Relaxed surfaces of Zr6C2N (P-3m1)

Miller indices refer to the conventional cell with roughly a = 6.6 Å, c = 16.2 Å. A slab's termination, or an adsorbate's site, needn't be the most stable one. Unless it was free, the lattice is the bulk crystal's, which may come from another functional.

A (01-12) slab with N2Zr24 beyond the crystal's formula (C12N8Zr60), relaxed in r2SCAN:
80
Lattice="6.6288 0 0 0 19.865 0 0 0 24.5341" pbc="T T F"
N 1.625 8.292 7.54
Zr 3.313 3.34 7.738
Zr 3.311 16.563 7.742
Zr 3.309 19.846 7.74
Zr 0.01 0.002 7.801
Zr 6.627 3.304 7.795
Zr 0.037 6.72 7.804
Zr 3.211 6.737 7.782
Zr 0.057 9.857 7.847
Zr 3.223 9.862 7.802
Zr 0.002 13.217 7.802
Zr 3.316 13.195 7.756
Zr 0.015 16.559 7.782
Zr 4.995 1.645 9.804
Zr 1.622 1.651 9.806
Zr 1.626 14.897 9.818
Zr 5.002 14.903 9.812
Zr 1.601 4.958 9.934
Zr 5.03 4.967 9.917
Zr 1.614 8.29 9.937
Zr 5.002 8.289 9.883
Zr 1.615 11.589 9.935
Zr 5.026 11.579 9.919
Zr 1.604 18.225 9.908
Zr 5.029 18.225 9.904
N 0.001 0.009 9.998
C 6.62 3.294 9.997
C 0.002 6.645 10.024
N 0.003 9.935 10.04
C 6.623 13.237 10.002
C 0.001 16.552 9.985
Zr 6.625 3.383 12.2
Zr 0 6.531 12.23
Zr 6.627 10.055 12.198
Zr 6.622 13.138 12.191
Zr 6.626 16.639 12.183
C 1.65 18.231 12.248
Zr 6.628 19.791 12.163
C 1.664 4.951 12.286
C 4.965 4.956 12.278
Zr 3.321 10.045 12.343
N 1.657 11.591 12.267
N 4.972 11.591 12.267
Zr 3.316 13.128 12.336
Zr 3.315 16.652 12.304
C 4.978 18.227 12.256
Zr 3.318 19.8 12.334
Zr 3.316 3.392 12.371
Zr 3.318 6.544 12.351
C 3.324 0.024 14.537
N 3.314 3.309 14.536
C 3.313 6.631 14.549
C 3.32 9.946 14.532
N 3.311 13.248 14.494
C 3.312 16.538 14.51
Zr 1.711 4.958 14.626
Zr 4.914 4.957 14.63
Zr 1.699 11.594 14.599
Zr 4.917 11.604 14.615
Zr 1.7 14.893 14.597
Zr 1.713 18.225 14.6
Zr 4.913 18.216 14.618
Zr 1.692 1.667 14.728
Zr 4.948 1.673 14.73
Zr 1.688 8.286 14.716
Zr 4.941 8.28 14.723
Zr 4.941 14.894 14.651
Zr 3.317 0.014 16.739
Zr 3.305 3.316 16.733
Zr 3.313 9.966 16.733
Zr 0.092 13.321 16.732
Zr 3.258 13.326 16.687
Zr 3.277 16.463 16.73
Zr 0.006 3.337 16.794
Zr 0.004 6.619 16.792
Zr 3.3 6.624 16.752
Zr 6.627 9.988 16.778
Zr 0.104 16.446 16.753
Zr 0.001 19.843 16.796
N 1.689 14.891 16.994

A (01-12) slab with N4Zr8 beyond the crystal's formula (C20N14Zr68), relaxed in r2SCAN:
102
Lattice="6.6288 0 0 0 19.865 0 0 0 29.2189" pbc="T T F"
N 1.648 8.311 7.588
N 4.981 8.311 7.588
Zr 0 6.831 7.749
Zr 3.314 6.893 7.75
Zr 0 9.794 7.847
Zr 3.314 9.789 7.798
C 0 3.211 9.852
C 0 6.578 9.932
C 0 13.299 9.886
C 0 16.567 9.935
N 0 19.835 9.927
Zr 1.527 1.596 10.035
Zr 5.102 1.596 10.035
Zr 1.571 4.874 9.952
Zr 5.057 4.874 9.952
Zr 1.604 8.308 9.959
Zr 5.025 8.308 9.959
N 0 10.011 10.001
Zr 1.572 11.678 10.01
Zr 5.057 11.678 10.01
Zr 1.549 14.926 10.045
Zr 5.08 14.926 10.045
Zr 1.543 18.215 10.081
Zr 5.085 18.215 10.081
Zr 0 3.324 12.215
C 1.649 4.941 12.247
C 4.98 4.941 12.247
Zr 0 6.504 12.187
Zr 0 10.093 12.197
Zr 3.314 3.357 12.307
Zr 3.314 6.515 12.261
Zr 3.314 10.069 12.278
N 1.643 11.619 12.275
N 4.986 11.619 12.275
Zr 0 13.23 12.264
Zr 3.314 13.177 12.31
Zr 0 16.598 12.302
Zr 3.314 16.633 12.334
C 1.645 18.207 12.324
C 4.984 18.207 12.324
Zr 0 19.799 12.28
Zr 3.314 19.786 12.333
Zr 1.76 4.952 14.518
Zr 4.869 4.952 14.518
Zr 1.747 11.623 14.524
Zr 4.882 11.623 14.524
N 3.314 3.318 14.609
C 3.314 6.622 14.565
Zr 1.746 8.287 14.62
Zr 4.882 8.287 14.62
C 3.314 9.964 14.56
N 3.314 13.25 14.609
Zr 1.746 18.214 14.599
Zr 4.882 18.214 14.599
C 3.314 0.014 14.654
Zr 1.76 1.684 14.701
Zr 4.869 1.684 14.701
Zr 1.747 14.878 14.694
Zr 4.882 14.878 14.694
C 3.314 16.537 14.659
Zr 3.314 3.279 16.911
Zr 0 6.702 16.939
Zr 3.314 6.715 16.886
C 1.645 8.294 16.894
C 4.984 8.294 16.894
Zr 0 9.903 16.917
Zr 3.314 9.868 16.885
Zr 3.314 13.324 16.908
N 1.643 14.882 16.944
N 4.986 14.882 16.944
Zr 3.314 16.432 16.941
Zr 0 0.132 17.032
Zr 3.314 0.121 16.958
C 1.649 1.694 16.972
C 4.98 1.694 16.972
Zr 0 3.312 17.004
Zr 0 13.271 16.955
Zr 0 16.408 17.022
Zr 1.543 8.286 19.138
Zr 5.085 8.286 19.138
Zr 1.527 5.04 19.184
Zr 5.102 5.04 19.184
Zr 1.549 11.575 19.174
Zr 5.08 11.575 19.174
Zr 1.572 14.823 19.209
Zr 5.057 14.823 19.209
N 0 16.49 19.218
C 0 0.058 19.287
Zr 1.571 1.762 19.267
Zr 5.057 1.762 19.267
N 0 6.666 19.292
C 0 9.934 19.284
C 0 13.202 19.332
Zr 1.604 18.193 19.26
Zr 5.025 18.193 19.26
C 0 3.425 19.367
Zr 0 16.707 21.372
Zr 3.314 16.712 21.421
Zr 3.314 19.608 21.469
Zr 0 19.67 21.47
N 1.648 18.19 21.63
N 4.981 18.19 21.63

A (01-12) slab with Zr24 beyond the crystal's formula (C20N10Zr84), relaxed in r2SCAN:
114
Lattice="6.6288 0 0 0 19.865 0 0 0 29.2189" pbc="T T F"
Zr 3.314 3.338 7.736
Zr 3.314 16.565 7.748
Zr 3.314 19.823 7.743
Zr 0 3.304 7.783
Zr 3.314 6.64 7.762
Zr 0 6.664 7.8
Zr 0 9.958 7.838
Zr 3.314 9.982 7.787
Zr 0 13.21 7.808
Zr 3.314 13.189 7.768
Zr 0 16.555 7.784
Zr 0 19.85 7.796
Zr 1.622 1.644 9.794
Zr 5.007 1.644 9.794
Zr 1.623 8.3 9.842
Zr 5.005 8.3 9.842
Zr 1.627 14.894 9.818
Zr 5.002 14.894 9.818
Zr 1.6 4.972 9.922
Zr 5.029 4.972 9.922
Zr 1.598 18.215 9.918
Zr 5.031 18.215 9.918
N 0 -0.001 9.985
C 0 3.3 9.983
C 0 6.645 10
N 0 9.945 10.03
Zr 1.606 11.583 9.953
Zr 5.022 11.583 9.953
C 0 13.239 10.021
C 0 16.547 9.987
Zr 0 3.393 12.184
Zr 0 6.542 12.2
Zr 0 10.059 12.189
Zr 0 13.142 12.215
Zr 0 16.628 12.19
C 1.656 18.216 12.249
C 4.972 18.216 12.249
Zr 0 19.781 12.153
Zr 3.314 3.39 12.333
C 1.669 4.967 12.262
C 4.96 4.967 12.262
Zr 3.314 6.555 12.315
Zr 3.314 10.036 12.329
N 1.667 11.593 12.266
N 4.962 11.593 12.266
Zr 3.314 13.141 12.338
Zr 3.314 16.633 12.309
Zr 3.314 19.797 12.317
Zr 1.746 11.609 14.548
Zr 4.883 11.609 14.548
C 3.314 0.012 14.61
N 3.314 3.318 14.609
Zr 1.749 4.963 14.553
Zr 4.88 4.963 14.553
C 3.314 6.624 14.609
C 3.314 9.958 14.612
N 3.314 13.25 14.609
C 3.314 16.543 14.607
Zr 1.739 18.217 14.552
Zr 4.89 18.217 14.552
Zr 1.749 1.673 14.666
Zr 4.88 1.673 14.666
Zr 1.739 8.284 14.667
Zr 4.89 8.284 14.667
Zr 1.746 14.892 14.671
Zr 4.883 14.892 14.671
Zr 3.314 0.081 16.904
Zr 3.314 3.246 16.885
Zr 3.314 6.704 16.902
Zr 3.314 9.867 16.91
Zr 3.314 13.36 16.88
Zr 3.314 16.465 16.889
Zr 0 0.094 17.019
C 1.669 1.669 16.957
C 4.96 1.669 16.957
Zr 0 3.243 17.034
C 1.656 8.285 16.969
C 4.972 8.285 16.969
Zr 0 9.873 17.028
Zr 0 13.358 17.004
N 1.667 14.908 16.952
N 4.962 14.908 16.952
Zr 0 16.442 17.03
Zr 0 6.72 17.066
C 0 3.336 19.235
N 0 6.637 19.233
C 0 9.954 19.232
C 0 13.262 19.198
N 0 16.556 19.189
C 0 19.856 19.219
Zr 1.6 1.663 19.297
Zr 5.029 1.663 19.297
Zr 1.598 8.286 19.301
Zr 5.031 8.286 19.301
Zr 1.606 14.918 19.265
Zr 5.022 14.918 19.265
Zr 1.622 4.992 19.425
Zr 5.007 4.992 19.425
Zr 1.627 11.606 19.401
Zr 5.002 11.606 19.401
Zr 1.623 18.201 19.377
Zr 5.005 18.201 19.377
Zr 0 3.332 21.436
Zr 0 6.651 21.423
Zr 0 9.946 21.435
Zr 0 13.291 21.41
Zr 0 16.543 21.381
Zr 3.314 16.519 21.432
Zr 0 19.837 21.419
Zr 3.314 3.298 21.483
Zr 3.314 6.678 21.476
Zr 3.314 9.936 21.47
Zr 3.314 13.312 21.451
Zr 3.314 19.861 21.457
